Relaxed surfaces of HgBe3Te4 (P-43m)

Miller indices refer to the conventional cell with roughly a = 5.9 Å. A slab's termination, or an adsorbate's site, needn't be the most stable one. Unless it was free, the lattice is the bulk crystal's, which may come from another functional.

A (110) slab (9 Be, 3 Hg and 12 Te atoms), relaxed in r2SCAN+rVV10 with the first 8 atoms held:
24
Lattice="5.8698 0 0 0 8.3012 0 0 0 24.7954" pbc="T T F"
Te 1.58 4.151 11.281
Be 2.935 2.075 11.439
Be 2.935 6.226 11.439
Te 1.58 0 11.598
Be 0 0 13.515
Te 4.29 1.916 13.515
Hg 0 4.151 13.515
Te 4.29 6.385 13.515
Te 1.817 0 6.895
Te 1.349 4.151 7.28
Be 2.576 2.116 7.81
Be 2.576 6.185 7.81
Hg 0.189 0 9.149
Be 5.864 4.151 9.344
Te 4.343 2.202 9.422
Te 4.343 6.099 9.422
Te 1.615 0 15.424
Be 2.955 2.074 15.618
Be 2.955 6.227 15.618
Te 1.585 4.151 15.776
Be 5.44 4.151 17.063
Hg 5.501 0 17.264
Te 4.153 2.284 17.745
Te 4.153 6.018 17.745

A (100) slab (9 Be, 3 Hg and 12 Te atoms), relaxed in r2SCAN+rVV10:
24
Lattice="5.8698 0 0 0 5.8698 0 0 0 31.8695" pbc="T T F"
Te 4.296 1.775 8.431
Te 1.574 4.095 8.431
Be 2.935 0 8.506
Hg 0 0 9.918
Be 2.935 2.935 10.161
Te 1.545 1.543 11.654
Te 4.325 4.327 11.654
Be 2.935 0 13.008
Be 0 2.935 13.007
Te 4.284 1.588 14.359
Te 1.586 4.282 14.359
Hg 0 0 15.935
Be 2.935 2.935 15.935
Te 1.588 1.586 17.511
Te 4.282 4.284 17.511
Be 2.935 0 18.862
Be 0 2.935 18.861
Te 4.327 1.545 20.216
Te 1.543 4.325 20.216
Be 2.935 2.935 21.708
Hg 0 0 21.951
Te 1.775 1.574 23.439
Be 0 2.935 23.364
Te 4.095 4.296 23.439

A (210) slab (12 Be, 4 Hg and 16 Te atoms), relaxed in r2SCAN+rVV10 with the first 14 atoms held:
32
Lattice="5.8698 0 0 0 13.1253 0 0 0 26.0728" pbc="T T F"
Be 2.935 5.25 11.068
Be 0 11.813 11.068
Te 4.29 0.506 11.674
Te 1.58 7.169 11.875
Hg 0 2.625 12.38
Be 2.935 9.188 12.38
Te 1.58 11.207 12.886
Te 4.29 4.745 13.087
Be 2.935 0 13.693
Be 0 6.563 13.693
Te 4.29 8.381 14.299
Te 1.58 1.919 14.5
Be 2.935 3.938 15.005
Hg 0 10.5 15.005
Te 3.905 2.232 7.699
Hg 5.73 0.386 7.933
Te 4.067 5.739 8.934
Be 5.302 3.742 8.981
Te 1.685 12.182 9.212
Be 2.813 1.217 9.744
Hg 5.496 7.721 10.078
Te 1.491 3.321 10.186
Te 4.256 10.076 10.473
Te 1.357 5.833 15.651
Te 4.22 12.642 15.678
Be 2.505 7.905 15.822
Be 5.765 1.424 16.338
Te 4.393 3.356 16.942
Be 2.865 1.628 17.005
Be 2.353 11.845 17.042
Te 1.594 9.626 17.22
Te 1.233 0.487 18.206

A (331) slab (24 Be, 8 Hg and 32 Te atoms), relaxed in r2SCAN+rVV10 with the first 24 atoms held:
64
Lattice="8.3012 0 0 4.1506 18.092 0 0 0 25.3955" pbc="T T F"
Te 8.301 11.572 11.067
Te 2.234 2.271 11.17
Te 6.067 2.271 11.17
Te 4.151 11.499 11.376
Be 4.151 3.809 11.532
Hg 8.301 3.809 11.532
Be 6.226 12.855 11.532
Be 10.376 12.855 11.532
Te 8.301 17.286 12.413
Te 2.234 7.984 12.517
Te 6.067 7.984 12.517
Te 4.151 17.213 12.723
Be 2.075 0.476 12.879
Be 6.226 0.476 12.879
Be 4.151 9.522 12.879
Hg 8.301 9.522 12.879
Te 4.151 4.907 13.76
Te 6.067 13.698 13.863
Te 10.535 13.698 13.863
Te 8.301 4.834 14.069
Be 2.075 6.189 14.226
Be 6.226 6.189 14.226
Be 4.151 15.235 14.226
Hg 8.301 15.235 14.226
Te 1.844 2.948 7.101
Te 6.455 2.95 7.104
Hg 4.147 4.152 7.851
Be 8.302 4.1 8.046
Te 6.442 8.827 8.345
Te 10.161 8.826 8.346
Te 8.301 0.032 8.365
Te 8.301 17.953 8.494
Be 2.106 1.25 8.894
Be 6.194 1.25 8.894
Hg 4.151 10.013 9.114
Be 8.301 9.923 9.307
Te 8.303 5.858 9.677
Te 6.465 14.525 9.775
Te 10.138 14.525 9.775
Te 4.153 5.816 10.016
Be 2.067 7.174 10.145
Be 6.238 7.174 10.144
Hg 4.152 16.042 10.158
Be 8.302 16.213 10.192
Be 6.128 11.612 14.99
Be 10.475 11.613 14.991
Te 1.943 1.378 15.176
Te 6.357 1.379 15.177
Te 4.151 10.31 15.234
Be 8.301 2.85 15.608
Te 8.302 10.612 15.603
Hg 4.15 2.966 15.835
Be 8.302 8.177 16.222
Be 6.199 17.351 16.291
Be 10.404 17.352 16.292
Te 2.134 7.222 16.451
Te 6.169 7.222 16.451
Te 4.151 16.056 16.546
Te 8.302 16.335 16.881
Be 2.02 5.105 17.555
Be 6.283 5.105 17.555
Te 8.302 3.786 17.877
Te 4.151 4.173 18.32
Hg 4.153 9.064 18.949

A (331) slab (24 Be, 8 Hg and 32 Te atoms), relaxed in r2SCAN+rVV10 with the first 24 atoms held:
64
Lattice="8.3012 0 0 4.1506 18.092 0 0 0 25.3955" pbc="T T F"
Te 8.301 11.572 11.067
Te 2.234 2.271 11.17
Te 6.067 2.271 11.17
Te 4.151 11.499 11.376
Be 4.151 3.809 11.532
Hg 8.301 3.809 11.532
Be 6.226 12.855 11.532
Be 10.376 12.855 11.532
Te 8.301 17.286 12.413
Te 2.234 7.984 12.517
Te 6.067 7.984 12.517
Te 4.151 17.213 12.723
Be 2.075 0.476 12.879
Be 6.226 0.476 12.879
Be 4.151 9.522 12.879
Hg 8.301 9.522 12.879
Te 4.151 4.907 13.76
Te 6.067 13.698 13.863
Te 10.535 13.698 13.863
Te 8.301 4.834 14.069
Be 2.075 6.189 14.226
Be 6.226 6.189 14.226
Be 4.151 15.235 14.226
Hg 8.301 15.235 14.226
Te 1.826 2.909 7.114
Te 6.473 2.909 7.114
Hg 4.149 4.105 7.849
Be 8.3 4.074 8.077
Te 6.455 8.827 8.346
Te 10.147 8.827 8.346
Te 8.3 0.033 8.426
Te 8.3 17.953 8.535
Be 2.105 1.218 8.919
Be 6.194 1.218 8.919
Hg 4.15 9.996 9.113
Be 8.301 9.931 9.316
Te 8.301 5.853 9.672
Te 6.475 14.523 9.769
Te 10.127 14.524 9.769
Te 4.15 5.808 10
Be 2.067 7.168 10.143
Be 6.234 7.168 10.143
Hg 4.151 15.948 10.196
Be 8.301 16.159 10.206
Be 6.127 11.613 14.993
Be 10.476 11.613 14.993
Te 1.936 1.377 15.172
Te 6.365 1.377 15.172
Te 4.151 10.309 15.239
Be 8.301 2.859 15.607
Te 8.301 10.611 15.603
Hg 4.151 2.955 15.823
Be 8.301 8.178 16.229
Be 6.195 17.351 16.291
Be 10.407 17.351 16.291
Te 2.138 7.221 16.453
Te 6.163 7.221 16.453
Te 4.151 16.05 16.551
Te 8.301 16.336 16.878
Be 2.019 5.104 17.548
Be 6.282 5.104 17.548
Te 8.301 3.784 17.88
Te 4.151 4.161 18.306
Hg 4.154 9.241 18.908
